Relaxed structures from a DFT study of CH2C(C)CH adsorbed on Ru(10-11)

They can include metastable forms and reference structures, such as a clean host or a free molecule. Learned potentials proposed many of the starting structures, and made any amorphous part.

A slab (C4H3Ru56), relaxed in rev-vdW-DF2 with the first 28 atoms held:
63
Lattice="9.7555 0 0 -4.8777 9.4871 0 0 0 22.5" pbc="T T F"
Ru 3.493 0 6
Ru 8.371 1.355 6
Ru 3.493 2.711 6
Ru -1.385 4.066 6
Ru 3.493 5.421 6
Ru -1.385 6.777 6
Ru 3.493 8.132 6
Ru 0.866 0 6.343
Ru 5.743 1.355 6.343
Ru 0.866 2.711 6.343
Ru 5.744 4.066 6.343
Ru 0.866 5.421 6.343
Ru 5.744 6.777 6.343
Ru 0.866 8.132 6.343
Ru 7.241 0 8.058
Ru 2.363 1.355 8.058
Ru 7.241 2.711 8.058
Ru 2.363 4.066 8.058
Ru -2.515 5.421 8.058
Ru 2.363 6.777 8.058
Ru -2.515 8.132 8.058
Ru 4.614 0 8.401
Ru -0.264 1.355 8.401
Ru 4.614 2.711 8.401
Ru -0.264 4.066 8.401
Ru 4.614 5.421 8.401
Ru -0.264 6.777 8.401
Ru 4.614 8.132 8.401
Ru 6.087 1.367 10.15
Ru 1.231 2.72 10.15
Ru 6.097 4.079 10.133
Ru 1.252 5.422 10.141
Ru 6.093 6.776 10.135
Ru 1.222 8.146 10.145
Ru 1.198 -0.001 10.156
Ru 8.343 0.007 10.5
Ru 3.46 1.359 10.497
Ru 8.353 2.725 10.49
Ru 3.478 4.047 10.458
Ru -1.388 5.423 10.461
Ru 3.47 6.784 10.485
Ru -1.422 8.139 10.472
Ru 4.992 0.028 12.141
Ru 0.127 1.336 12.137
Ru 4.998 2.731 12.142
Ru 4.976 5.418 12.133
Ru 0.154 6.822 12.146
Ru 0.151 4.013 12.237
Ru 5.002 8.112 12.151
Ru 7.199 1.379 12.418
Ru 2.352 8.201 12.437
Ru -2.548 9.468 12.42
Ru 2.378 2.668 12.451
Ru 7.208 4.048 12.473
Ru 2.388 5.474 12.497
Ru -2.512 6.803 12.481
C -1.215 5.427 13.305
C 1.055 6.2 13.926
C -0.013 5.166 14.094
C 0.267 3.811 14.468
H -0.555 3.17 14.795
H 1.349 6.823 14.783
H 1.243 3.607 14.922

A slab (C4H3Ru56), relaxed in rev-vdW-DF2 with the first 28 atoms held:
63
Lattice="9.7555 0 0 -4.8777 9.4871 0 0 0 22.5" pbc="T T F"
Ru 3.493 0 6
Ru 8.371 1.355 6
Ru 3.493 2.711 6
Ru -1.385 4.066 6
Ru 3.493 5.421 6
Ru -1.385 6.777 6
Ru 3.493 8.132 6
Ru 0.866 0 6.343
Ru 5.743 1.355 6.343
Ru 0.866 2.711 6.343
Ru 5.744 4.066 6.343
Ru 0.866 5.421 6.343
Ru 5.744 6.777 6.343
Ru 0.866 8.132 6.343
Ru 7.241 0 8.058
Ru 2.363 1.355 8.058
Ru 7.241 2.711 8.058
Ru 2.363 4.066 8.058
Ru -2.515 5.421 8.058
Ru 2.363 6.777 8.058
Ru -2.515 8.132 8.058
Ru 4.614 0 8.401
Ru -0.264 1.355 8.401
Ru 4.614 2.711 8.401
Ru -0.264 4.066 8.401
Ru 4.614 5.421 8.401
Ru -0.264 6.777 8.401
Ru 4.614 8.132 8.401
Ru 6.099 1.349 10.139
Ru 6.131 4.057 10.114
Ru 6.111 6.781 10.145
Ru 1.219 8.124 10.142
Ru 1.226 0.007 10.159
Ru 1.208 2.723 10.156
Ru 1.234 5.443 10.161
Ru 3.467 1.367 10.488
Ru -1.393 2.711 10.491
Ru 3.457 4.069 10.472
Ru -1.407 5.422 10.475
Ru 3.475 6.791 10.503
Ru -1.426 8.136 10.481
Ru 3.478 9.48 10.495
Ru 0.138 1.405 12.144
Ru 5.015 2.705 12.12
Ru 0.16 4.104 12.139
Ru 5.024 5.309 12.118
Ru 0.097 6.776 12.124
Ru 0.143 9.475 12.135
Ru 5.006 8.275 12.286
Ru 2.4 0.085 12.442
Ru 7.206 1.351 12.416
Ru 2.35 2.741 12.432
Ru 7.258 3.997 12.423
Ru -2.514 6.77 12.504
Ru 2.313 8.188 12.499
Ru 2.397 5.416 12.555
C 5.483 6.584 13.51
C 3.023 6.853 13.95
C 4.424 7.316 14.153
C 4.795 8.655 14.517
H 2.371 6.862 14.843
H 4.02 9.357 14.834
H -3.967 8.812 14.944

A slab (C4H3Ru56), relaxed in rev-vdW-DF2 with the first 28 atoms held:
63
Lattice="9.7555 0 0 -4.8777 9.4871 0 0 0 22.5" pbc="T T F"
Ru 3.493 0 6
Ru 8.371 1.355 6
Ru 3.493 2.711 6
Ru -1.385 4.066 6
Ru 3.493 5.421 6
Ru -1.385 6.777 6
Ru 3.493 8.132 6
Ru 0.866 0 6.343
Ru 5.743 1.355 6.343
Ru 0.866 2.711 6.343
Ru 5.744 4.066 6.343
Ru 0.866 5.421 6.343
Ru 5.744 6.777 6.343
Ru 0.866 8.132 6.343
Ru 7.241 0 8.058
Ru 2.363 1.355 8.058
Ru 7.241 2.711 8.058
Ru 2.363 4.066 8.058
Ru -2.515 5.421 8.058
Ru 2.363 6.777 8.058
Ru -2.515 8.132 8.058
Ru 4.614 0 8.401
Ru -0.264 1.355 8.401
Ru 4.614 2.711 8.401
Ru -0.264 4.066 8.401
Ru 4.614 5.421 8.401
Ru -0.264 6.777 8.401
Ru 4.614 8.132 8.401
Ru 6.127 1.351 10.109
Ru 1.211 2.73 10.144
Ru 1.208 5.413 10.124
Ru 6.113 6.799 10.137
Ru 1.214 0.011 10.154
Ru 6.136 4.05 10.16
Ru 1.203 8.126 10.158
Ru 3.464 1.359 10.473
Ru 8.362 2.699 10.473
Ru 3.462 4.077 10.457
Ru -1.397 5.426 10.505
Ru 3.453 6.779 10.481
Ru -1.416 8.134 10.496
Ru 3.468 9.486 10.492
Ru 0.152 4.081 12.142
Ru 5.04 5.453 12.071
Ru 5.004 8.172 12.126
Ru 0.13 9.483 12.133
Ru 0.129 1.384 12.15
Ru 5.008 2.67 12.157
Ru 0.164 6.75 12.151
Ru 2.338 0.025 12.422
Ru 7.2 1.367 12.427
Ru -2.512 6.839 12.44
Ru 2.341 8.156 12.425
Ru 2.368 2.681 12.507
Ru 7.197 4.101 12.568
Ru 2.424 5.486 12.633
C 3.85 3.839 13.304
C 5.888 5.097 13.959
C 4.437 4.873 14.129
C 3.401 5.797 14.608
H 6.33 5.849 14.645
H 3.721 6.788 14.947
H 2.616 5.348 15.232

A slab (C4H3Ru56), relaxed in rev-vdW-DF2 with the first 28 atoms held:
63
Lattice="9.7555 0 0 -4.8777 9.4871 0 0 0 22.5" pbc="T T F"
Ru 3.493 0 6
Ru 8.371 1.355 6
Ru 3.493 2.711 6
Ru -1.385 4.066 6
Ru 3.493 5.421 6
Ru -1.385 6.777 6
Ru 3.493 8.132 6
Ru 0.866 0 6.343
Ru 5.743 1.355 6.343
Ru 0.866 2.711 6.343
Ru 5.744 4.066 6.343
Ru 0.866 5.421 6.343
Ru 5.744 6.777 6.343
Ru 0.866 8.132 6.343
Ru 7.241 0 8.058
Ru 2.363 1.355 8.058
Ru 7.241 2.711 8.058
Ru 2.363 4.066 8.058
Ru -2.515 5.421 8.058
Ru 2.363 6.777 8.058
Ru -2.515 8.132 8.058
Ru 4.614 0 8.401
Ru -0.264 1.355 8.401
Ru 4.614 2.711 8.401
Ru -0.264 4.066 8.401
Ru 4.614 5.421 8.401
Ru -0.264 6.777 8.401
Ru 4.614 8.132 8.401
Ru 6.116 1.36 10.126
Ru 1.235 5.431 10.13
Ru 6.1 6.782 10.14
Ru 1.234 0.01 10.162
Ru 1.217 2.714 10.15
Ru 6.095 4.074 10.155
Ru 1.229 8.136 10.167
Ru 3.507 1.377 10.448
Ru 8.372 0 10.485
Ru 8.347 2.727 10.485
Ru 3.466 4.061 10.483
Ru -1.395 5.423 10.491
Ru 3.502 6.785 10.49
Ru -1.413 8.139 10.456
Ru 0.08 1.387 12.15
Ru 4.997 2.713 12.135
Ru 0.142 4.072 12.142
Ru 4.979 5.394 12.142
Ru 0.144 6.819 12.194
Ru 5.035 8.119 12.207
Ru 0.118 9.473 12.205
Ru 7.197 1.35 12.42
Ru 2.331 2.708 12.414
Ru 7.216 4.025 12.426
Ru 2.33 5.436 12.425
Ru 2.395 8.136 12.431
Ru 2.335 0.096 12.478
Ru -2.52 6.652 12.547
C -1.096 8.171 13.299
C -3.333 8.436 13.988
C -2.086 7.71 14.289
H -4.12 8.545 14.749
C -2.062 6.379 14.785
H -1.103 5.885 14.954
H -2.918 6.012 15.354
